Relaxed structures: P212121 BaSiO3(001) on Pmc21 InGaN2(110) [wurtzite (10-10)]

3 cells of BaSiO3(001) on 2 of InGaN2(110), with [010] along [001]; the film is strained by −1.7% and −2.3% in the plane and +1.9% along its normal. The learned potential PET-MAD placed the film on the substrate, for up to three pairs of terminations. DFT then relaxed up to 6 Å on each side of the interface, with the rest of the substrate held and the rest of the film rigid, and the same atoms of each slab alone.

The strained slab of P212121 BaSiO3(001) alone (18 Ba, 54 O and 18 Si atoms), relaxed in r2SCAN+rVV10:
90
Lattice="5.4497 0 0 0 13.4711 0 0 0 30.24" pbc="T T F"
O 4.682 0.239 6.72
O 4.681 4.729 6.72
O 4.683 9.22 6.72
Ba 3.122 2.429 7.046
Ba 3.122 6.919 7.046
Ba 3.122 11.41 7.046
O 1.857 0.25 7.645
O 1.857 4.74 7.643
O 1.857 9.231 7.646
Si 0.301 4.435 7.85
Si 0.301 8.926 7.851
Si 0.301 13.416 7.851
O 0.244 2.802 8.233
O 0.243 7.293 8.233
O 0.243 11.783 8.234
O 5.297 0.553 9.352
O 5.297 5.044 9.352
O 5.296 9.534 9.352
Si 5.17 2.176 9.684
Si 5.17 6.666 9.684
Si 5.17 11.157 9.684
O 3.602 2.478 9.829
O 3.602 6.968 9.828
O 3.602 11.459 9.83
Ba 2.373 0.175 10.573
Ba 2.373 4.665 10.573
Ba 2.373 9.156 10.572
O 0.681 2.498 10.919
O 0.681 6.988 10.919
O 0.682 11.478 10.919
O 3.439 0.286 12.988
O 3.439 4.777 12.988
O 3.439 9.267 12.988
Ba 5.107 2.607 13.323
Ba 5.107 7.097 13.323
Ba 5.107 11.587 13.323
O 0.894 0.312 13.966
O 0.894 4.802 13.966
O 0.894 9.293 13.966
Si 2.444 0.601 14.197
Si 2.444 5.091 14.197
Si 2.444 9.581 14.197
O 2.532 2.218 14.574
O 2.532 6.708 14.574
O 2.532 11.198 14.574
O 2.942 4.461 15.658
O 2.942 8.951 15.658
O 2.942 13.442 15.658
Si 3.029 2.842 16.037
Si 3.029 7.332 16.037
Si 3.029 11.822 16.037
O 4.57 2.506 16.27
O 4.57 6.996 16.27
O 4.57 11.486 16.27
Ba 0.364 0.339 16.923
Ba 0.364 4.829 16.923
Ba 0.364 9.32 16.923
O 2.03 2.571 17.252
O 2.03 7.062 17.252
O 2.03 11.552 17.252
O 4.784 0.245 19.32
O 4.784 4.735 19.32
O 4.784 9.226 19.32
Ba 3.085 2.414 19.669
Ba 3.085 6.905 19.669
Ba 3.085 11.395 19.669
O 1.859 0.227 20.405
O 1.859 4.718 20.405
O 1.859 9.208 20.405
Si 0.292 4.413 20.555
Si 0.292 8.904 20.555
Si 0.292 13.394 20.555
O 0.168 2.792 20.888
O 0.168 7.283 20.888
O 0.168 11.773 20.888
O 5.222 0.55 22.007
O 5.222 5.04 22.007
O 5.222 9.53 22.007
Si 5.17 2.182 22.393
Si 5.17 6.673 22.393
Si 5.17 11.163 22.393
O 3.618 2.487 22.613
O 3.618 6.978 22.613
O 3.618 11.468 22.613
Ba 2.341 0.172 23.21
Ba 2.341 4.662 23.21
Ba 2.341 9.153 23.21
O 0.801 2.477 23.511
O 0.801 6.968 23.511
O 0.801 11.458 23.511
